Relaxed structures from a DFT study of Al(N(CH3)2)2Cp adsorbed on Al-terminated Al3Ta(110)

They can include metastable forms and reference structures, such as a clean host or a free molecule. Learned potentials proposed many of the starting structures, and made any amorphous part.

A slab (Al89C9H17N2Ta24), relaxed in rev-vdW-DF2 with the first 64 atoms held:
141
Lattice="13.8361 0 0 -3.2695 13.4442 0 0 0 27.5" pbc="T T F"
Al 2.39 0.84 6
Al 9.308 0.84 6
Al 0.252 2.521 6
Al 7.17 2.521 6
Al 5.032 4.201 6
Al 11.95 4.201 6
Al 2.893 5.882 6
Al 9.811 5.882 6
Al 0.755 7.562 6
Al 7.673 7.562 6
Al -1.383 9.243 6
Al 5.535 9.243 6
Al 3.397 10.923 6
Al 10.315 10.923 6
Al 1.259 12.604 6
Al 8.177 12.604 6
Al 0 0 7.36
Ta 6.918 0 7.36
Al 4.78 1.681 7.36
Ta 11.698 1.681 7.36
Ta 2.642 3.361 7.36
Al 9.56 3.361 7.36
Al 0.503 5.042 7.36
Ta 7.421 5.042 7.36
Ta -1.635 6.722 7.36
Al 5.283 6.722 7.36
Ta 3.145 8.403 7.36
Al 10.063 8.403 7.36
Al 1.007 10.083 7.36
Ta 7.925 10.083 7.36
Ta -1.131 11.764 7.36
Al 5.787 11.764 7.36
Al 2.39 0.84 8.72
Al 9.308 0.84 8.72
Al 0.252 2.521 8.72
Al 7.17 2.521 8.72
Al 5.032 4.201 8.72
Al 11.95 4.201 8.72
Al 2.893 5.882 8.72
Al 9.811 5.882 8.72
Al 0.755 7.562 8.72
Al 7.673 7.562 8.72
Al -1.383 9.243 8.72
Al 5.535 9.243 8.72
Al 3.397 10.923 8.72
Al 10.315 10.923 8.72
Al 1.259 12.604 8.72
Al 8.177 12.604 8.72
Ta 0 0 10.079
Al 6.918 0 10.079
Ta 4.78 1.681 10.079
Al 11.698 1.681 10.079
Al 2.642 3.361 10.079
Ta 9.56 3.361 10.079
Ta 0.503 5.042 10.079
Al 7.421 5.042 10.079
Al -1.635 6.722 10.079
Ta 5.283 6.722 10.079
Al 3.145 8.403 10.079
Ta 10.063 8.403 10.079
Ta 1.007 10.083 10.079
Al 7.925 10.083 10.079
Al -1.131 11.764 10.079
Ta 5.787 11.764 10.079
Al 2.389 0.841 11.413
Al 9.31 0.836 11.412
Al 0.253 2.52 11.413
Al 7.171 2.52 11.408
Al 5.034 4.209 11.416
Al 11.949 4.198 11.411
Al 2.901 5.886 11.416
Al 9.811 5.881 11.376
Al 0.755 7.563 11.408
Al 7.681 7.572 11.437
Al -1.387 9.243 11.412
Al 5.543 9.252 11.437
Al 3.396 10.923 11.376
Al 10.308 10.915 11.425
Al 1.256 12.602 11.41
Al 8.17 12.595 11.425
Ta 6.906 0.009 12.776
Ta 11.697 1.67 12.78
Ta 2.646 3.365 12.792
Ta 7.442 5.042 12.784
Ta -1.623 6.712 12.776
Ta 3.141 8.423 12.785
Ta -1.14 11.759 12.78
Ta 7.926 10.083 12.916
Al 4.778 1.69 13.006
Al 9.56 3.33 12.977
Al 0.514 5.042 13.006
Al 10.075 8.38 12.973
Al 0.978 10.076 12.977
Al 5.763 11.769 12.972
Al 10.555 13.429 12.988
Al 5.323 6.772 13.06
Al 2.383 0.845 14.047
Al 9.294 0.854 14.045
Al 0.259 2.515 14.047
Al 7.17 2.534 14.048
Al 11.973 4.172 14.044
Al 9.868 5.802 13.964
Al 0.769 7.565 14.048
Al -1.365 9.232 14.044
Al 3.307 10.959 13.964
Al 1.225 12.619 14.044
Al 5.041 4.215 14.051
Al 2.905 5.894 14.051
Al 10.342 10.911 14.112
Al 8.159 12.626 14.11
Al 7.757 7.471 14.153
Al 5.428 9.303 14.154
Al 7.623 9.694 15.717
H 10.155 8.317 15.907
H 5.697 11.838 15.909
N 8.097 7.793 16.134
N 5.665 9.714 16.136
H -2.425 12.326 16.249
H 12.553 0.547 16.265
H 9.87 6.64 16.432
H 4.13 11.171 16.428
C 9.512 7.684 16.535
C 5.229 11.065 16.535
C 10.391 12.045 16.508
C 9.259 12.932 16.517
H 6.364 6.617 16.562
H 4.923 7.756 16.566
H 7.899 5.869 16.991
C 7.355 6.83 16.976
C 4.901 8.769 16.979
H 3.84 9.075 16.995
C 9.986 10.817 17.018
C 8.17 12.24 17.035
H 10.645 9.975 17.21
H 7.197 12.676 17.239
C 8.56 10.865 17.289
H 9.641 7.967 17.597
H 5.47 11.256 17.597
H 7.251 7.185 18.017
H 5.272 8.751 18.02
H 8.109 10.279 18.101

A slab (Al89C9H17N2Ta24), relaxed in rev-vdW-DF2 with the first 64 atoms held:
141
Lattice="13.8361 0 0 -3.2695 13.4442 0 0 0 27.5" pbc="T T F"
Al 2.39 0.84 6
Al 9.308 0.84 6
Al 0.252 2.521 6
Al 7.17 2.521 6
Al 5.032 4.201 6
Al 11.95 4.201 6
Al 2.893 5.882 6
Al 9.811 5.882 6
Al 0.755 7.562 6
Al 7.673 7.562 6
Al -1.383 9.243 6
Al 5.535 9.243 6
Al 3.397 10.923 6
Al 10.315 10.923 6
Al 1.259 12.604 6
Al 8.177 12.604 6
Al 0 0 7.36
Ta 6.918 0 7.36
Al 4.78 1.681 7.36
Ta 11.698 1.681 7.36
Ta 2.642 3.361 7.36
Al 9.56 3.361 7.36
Al 0.503 5.042 7.36
Ta 7.421 5.042 7.36
Ta -1.635 6.722 7.36
Al 5.283 6.722 7.36
Ta 3.145 8.403 7.36
Al 10.063 8.403 7.36
Al 1.007 10.083 7.36
Ta 7.925 10.083 7.36
Ta -1.131 11.764 7.36
Al 5.787 11.764 7.36
Al 2.39 0.84 8.72
Al 9.308 0.84 8.72
Al 0.252 2.521 8.72
Al 7.17 2.521 8.72
Al 5.032 4.201 8.72
Al 11.95 4.201 8.72
Al 2.893 5.882 8.72
Al 9.811 5.882 8.72
Al 0.755 7.562 8.72
Al 7.673 7.562 8.72
Al -1.383 9.243 8.72
Al 5.535 9.243 8.72
Al 3.397 10.923 8.72
Al 10.315 10.923 8.72
Al 1.259 12.604 8.72
Al 8.177 12.604 8.72
Ta 0 0 10.079
Al 6.918 0 10.079
Ta 4.78 1.681 10.079
Al 11.698 1.681 10.079
Al 2.642 3.361 10.079
Ta 9.56 3.361 10.079
Ta 0.503 5.042 10.079
Al 7.421 5.042 10.079
Al -1.635 6.722 10.079
Ta 5.283 6.722 10.079
Al 3.145 8.403 10.079
Ta 10.063 8.403 10.079
Ta 1.007 10.083 10.079
Al 7.925 10.083 10.079
Al -1.131 11.764 10.079
Ta 5.787 11.764 10.079
Al 2.397 0.845 11.417
Al 9.308 0.84 11.376
Al 0.251 2.522 11.408
Al 7.177 2.531 11.437
Al 5.039 4.211 11.438
Al 11.945 4.202 11.412
Al 2.893 5.882 11.376
Al 9.804 5.873 11.425
Al 0.753 7.561 11.41
Al 7.666 7.553 11.425
Al -1.384 9.244 11.414
Al 5.537 9.239 11.412
Al 3.398 10.923 11.408
Al 10.316 10.922 11.413
Al 1.261 12.612 11.416
Al 8.176 12.601 11.41
Ta 6.938 0.001 12.784
Ta 11.709 1.67 12.776
Ta 2.637 3.382 12.785
Ta 12.192 6.718 12.78
Ta 3.133 8.412 12.776
Ta 7.924 10.073 12.78
Ta -1.128 11.768 12.792
Ta 7.422 5.042 12.916
Al 0.01 0.001 13.006
Al 9.571 3.339 12.974
Al 0.474 5.034 12.977
Al 5.26 6.728 12.971
Al 10.052 8.387 12.988
Al 1.005 10.093 13.006
Al 5.786 11.734 12.977
Al 4.818 1.731 13.06
Al 9.363 0.762 13.964
Al 0.265 2.523 14.048
Al 11.967 4.19 14.045
Al 2.802 5.919 13.963
Al 0.721 7.579 14.044
Al -1.391 9.248 14.048
Al 5.522 9.258 14.044
Al 3.397 10.937 14.048
Al 10.322 10.918 14.046
Al 8.199 12.575 14.044
Al 2.402 0.852 14.051
Al 9.839 5.868 14.11
Al 7.657 7.584 14.111
Al 1.267 12.618 14.05
Al 7.25 2.432 14.152
Al 4.921 4.264 14.155
Al 7.114 4.656 15.717
H 9.644 3.254 15.928
H 5.213 6.808 15.888
N 7.578 2.753 16.136
N 5.156 4.687 16.135
H 8.871 8.933 16.225
H 10.942 7.199 16.29
H 9.333 1.575 16.435
H 3.642 6.167 16.423
H 5.825 1.601 16.543
C 8.988 2.623 16.545
C 4.74 6.047 16.524
C 9.908 6.957 16.528
C 8.806 7.88 16.497
H 4.388 2.743 16.588
H 7.345 0.824 16.972
C 6.816 1.793 16.965
C 4.383 3.76 16.991
H 3.327 4.083 17.011
C 7.681 7.234 16.996
C 9.451 5.754 17.056
H 6.718 7.705 17.172
H 10.077 4.895 17.277
C 8.022 5.851 17.288
H 9.113 2.893 17.61
H 4.991 6.245 17.583
H 6.712 2.141 18.008
H 4.761 3.747 18.029
H 7.532 5.297 18.101

A slab (Al89C9H17N2Ta24), relaxed in rev-vdW-DF2 with the first 64 atoms held:
141
Lattice="13.8361 0 0 -3.2695 13.4442 0 0 0 27.5" pbc="T T F"
Al 2.39 0.84 6
Al 9.308 0.84 6
Al 0.252 2.521 6
Al 7.17 2.521 6
Al 5.032 4.201 6
Al 11.95 4.201 6
Al 2.893 5.882 6
Al 9.811 5.882 6
Al 0.755 7.562 6
Al 7.673 7.562 6
Al -1.383 9.243 6
Al 5.535 9.243 6
Al 3.397 10.923 6
Al 10.315 10.923 6
Al 1.259 12.604 6
Al 8.177 12.604 6
Al 0 0 7.36
Ta 6.918 0 7.36
Al 4.78 1.681 7.36
Ta 11.698 1.681 7.36
Ta 2.642 3.361 7.36
Al 9.56 3.361 7.36
Al 0.503 5.042 7.36
Ta 7.421 5.042 7.36
Ta -1.635 6.722 7.36
Al 5.283 6.722 7.36
Ta 3.145 8.403 7.36
Al 10.063 8.403 7.36
Al 1.007 10.083 7.36
Ta 7.925 10.083 7.36
Ta -1.131 11.764 7.36
Al 5.787 11.764 7.36
Al 2.39 0.84 8.72
Al 9.308 0.84 8.72
Al 0.252 2.521 8.72
Al 7.17 2.521 8.72
Al 5.032 4.201 8.72
Al 11.95 4.201 8.72
Al 2.893 5.882 8.72
Al 9.811 5.882 8.72
Al 0.755 7.562 8.72
Al 7.673 7.562 8.72
Al -1.383 9.243 8.72
Al 5.535 9.243 8.72
Al 3.397 10.923 8.72
Al 10.315 10.923 8.72
Al 1.259 12.604 8.72
Al 8.177 12.604 8.72
Ta 0 0 10.079
Al 6.918 0 10.079
Ta 4.78 1.681 10.079
Al 11.698 1.681 10.079
Al 2.642 3.361 10.079
Ta 9.56 3.361 10.079
Ta 0.503 5.042 10.079
Al 7.421 5.042 10.079
Al -1.635 6.722 10.079
Ta 5.283 6.722 10.079
Al 3.145 8.403 10.079
Ta 10.063 8.403 10.079
Ta 1.007 10.083 10.079
Al 7.925 10.083 10.079
Al -1.131 11.764 10.079
Ta 5.787 11.764 10.079
Al 2.387 0.842 11.416
Al 9.31 0.84 11.386
Al 0.25 2.516 11.417
Al 7.17 2.522 11.409
Al 5.029 4.205 11.416
Al 11.948 4.199 11.415
Al 2.898 5.885 11.417
Al 9.814 5.881 11.403
Al 0.758 7.563 11.414
Al 7.676 7.567 11.378
Al -1.381 9.24 11.413
Al 3.398 10.921 11.393
Al 10.311 10.919 11.38
Al 1.257 12.604 11.409
Al 8.172 12.598 11.45
Al 5.54 9.248 11.453
Ta 6.91 0.007 12.783
Ta 11.682 1.674 12.795
Ta 2.639 3.365 12.795
Ta 7.424 5.049 12.787
Ta -1.623 6.712 12.784
Ta 3.149 8.418 12.799
Ta -1.135 11.764 12.79
Ta 7.946 10.066 12.853
Al 4.774 1.688 13.005
Al 9.557 3.371 12.985
Al 0.507 5.039 13.011
Al 5.299 6.757 13.029
Al 10.096 8.377 12.95
Al 0.996 10.082 12.994
Al 5.788 11.762 13
Al 10.539 13.427 13.029
Al 9.279 0.885 13.986
Al 7.156 2.536 14.048
Al 9.834 5.855 14.034
Al 7.73 7.54 13.973
Al 3.357 10.937 13.999
Al 10.348 10.884 13.968
Al 1.247 12.614 14.047
Al 2.381 0.844 14.053
Al 0.244 2.512 14.055
Al 5.03 4.212 14.053
Al 11.952 4.184 14.053
Al 2.901 5.892 14.055
Al 0.77 7.564 14.052
Al -1.365 9.222 14.055
Al 5.512 9.274 14.207
Al 8.136 12.632 14.195
Al 7.794 10.215 15.743
H 10.157 7.703 16.127
N 5.955 9.467 16.16
N 7.972 12.21 16.155
H 10.109 12.211 16.344
H 5.914 12.735 16.313
H 6.865 7.53 16.368
H 4.727 11.188 16.464
H 5.088 7.556 16.574
H 12.585 0.29 16.789
C 6.021 8.114 16.773
C 9.219 12.634 16.838
C 6.86 12.892 16.847
H 10.315 0.537 16.891
C 4.953 10.225 16.94
H 9.976 10.204 16.907
C 9.561 8.076 16.961
H 4.009 9.652 16.999
C 9.174 9.482 17.125
H 6.178 8.189 17.858
H 9.226 12.326 17.897
H 6.748 12.524 17.883
H 5.309 10.408 17.969
C 9.142 7.364 18.06
H 9.259 6.291 18.213
C 8.57 9.545 18.466
C 8.524 8.274 18.989
H 8.211 10.452 18.954
H 8.086 7.992 19.946

A slab (Al89C9H17N2Ta24), relaxed in rev-vdW-DF2 with the first 64 atoms held:
141
Lattice="13.8361 0 0 -3.2695 13.4442 0 0 0 27.5" pbc="T T F"
Al 2.39 0.84 6
Al 9.308 0.84 6
Al 0.252 2.521 6
Al 7.17 2.521 6
Al 5.032 4.201 6
Al 11.95 4.201 6
Al 2.893 5.882 6
Al 9.811 5.882 6
Al 0.755 7.562 6
Al 7.673 7.562 6
Al -1.383 9.243 6
Al 5.535 9.243 6
Al 3.397 10.923 6
Al 10.315 10.923 6
Al 1.259 12.604 6
Al 8.177 12.604 6
Al 0 0 7.36
Ta 6.918 0 7.36
Al 4.78 1.681 7.36
Ta 11.698 1.681 7.36
Ta 2.642 3.361 7.36
Al 9.56 3.361 7.36
Al 0.503 5.042 7.36
Ta 7.421 5.042 7.36
Ta -1.635 6.722 7.36
Al 5.283 6.722 7.36
Ta 3.145 8.403 7.36
Al 10.063 8.403 7.36
Al 1.007 10.083 7.36
Ta 7.925 10.083 7.36
Ta -1.131 11.764 7.36
Al 5.787 11.764 7.36
Al 2.39 0.84 8.72
Al 9.308 0.84 8.72
Al 0.252 2.521 8.72
Al 7.17 2.521 8.72
Al 5.032 4.201 8.72
Al 11.95 4.201 8.72
Al 2.893 5.882 8.72
Al 9.811 5.882 8.72
Al 0.755 7.562 8.72
Al 7.673 7.562 8.72
Al -1.383 9.243 8.72
Al 5.535 9.243 8.72
Al 3.397 10.923 8.72
Al 10.315 10.923 8.72
Al 1.259 12.604 8.72
Al 8.177 12.604 8.72
Ta 0 0 10.079
Al 6.918 0 10.079
Ta 4.78 1.681 10.079
Al 11.698 1.681 10.079
Al 2.642 3.361 10.079
Ta 9.56 3.361 10.079
Ta 0.503 5.042 10.079
Al 7.421 5.042 10.079
Al -1.635 6.722 10.079
Ta 5.283 6.722 10.079
Al 3.145 8.403 10.079
Ta 10.063 8.403 10.079
Ta 1.007 10.083 10.079
Al 7.925 10.083 10.079
Al -1.131 11.764 10.079
Ta 5.787 11.764 10.079
Al 2.388 0.835 11.41
Al 9.311 0.851 11.414
Al 0.25 2.522 11.373
Al 7.181 2.529 11.416
Al 5.041 4.212 11.411
Al 11.955 4.213 11.447
Al 2.9 5.886 11.394
Al -1.39 9.229 11.368
Al 5.535 9.243 11.402
Al 3.393 10.921 11.416
Al 10.309 10.911 11.415
Al 1.26 12.6 11.416
Al 8.176 12.605 11.41
Al 9.814 5.887 11.466
Al 0.753 7.554 11.463
Al 7.67 7.564 11.457
Ta 7.897 10.107 12.743
Ta 6.921 0.004 12.793
Ta 11.72 1.686 12.788
Ta 2.657 3.35 12.777
Ta 7.428 5.049 12.756
Ta -1.632 6.721 12.826
Ta 3.145 8.392 12.796
Ta -1.14 11.738 12.793
Al 4.793 1.681 13.01
Al 9.6 3.41 13.039
Al 0.523 5.045 12.987
Al 5.324 6.747 13.026
Al 9.98 8.347 12.954
Al 0.992 10.046 13.031
Al 5.781 11.784 12.995
Al 10.559 13.405 12.996
Al -1.451 9.233 13.943
Al 2.409 0.815 14.043
Al 9.318 0.857 14.047
Al 0.297 2.457 13.957
Al 7.187 2.549 14.045
Al 5.069 4.206 14.04
Al 2.938 5.871 13.998
Al 5.52 9.279 14.022
Al 1.254 12.592 14.049
Al 8.17 12.608 14.042
Al 3.388 10.927 14.05
Al 10.253 10.888 14.062
Al 12.026 4.164 14.183
Al 0.781 7.548 14.225
Al 7.643 7.632 14.238
Al 9.753 5.864 14.261
Al -1.472 6.505 15.692
H 0.687 4.332 16.004
N 12.403 4.512 16.129
C 9.531 6.427 16.244
N 0.318 7.389 16.191
C 8.427 7.511 16.171
H -0.791 9.226 16.283
H -0.151 2.88 16.61
C -0.15 3.99 16.626
H 10.355 4.088 16.555
H 1.772 5.866 16.561
C 9.095 8.752 16.591
H 8.587 9.719 16.638
H 9.191 5.576 16.848
C 10.803 7.123 16.823
H 7.517 7.277 16.756
C 0.021 8.699 16.815
H 0.909 9.356 16.792
C 10.398 8.555 16.918
H 11.5 2.811 17.017
C 11.349 3.905 16.975
C 1.381 6.782 17.02
H 2.227 7.484 17.124
H 11.048 9.349 17.294
H 0.029 4.299 17.672
H 11.054 6.742 17.84
H -0.305 8.572 17.863
H 11.381 4.301 18.005
H 1.009 6.538 18.032
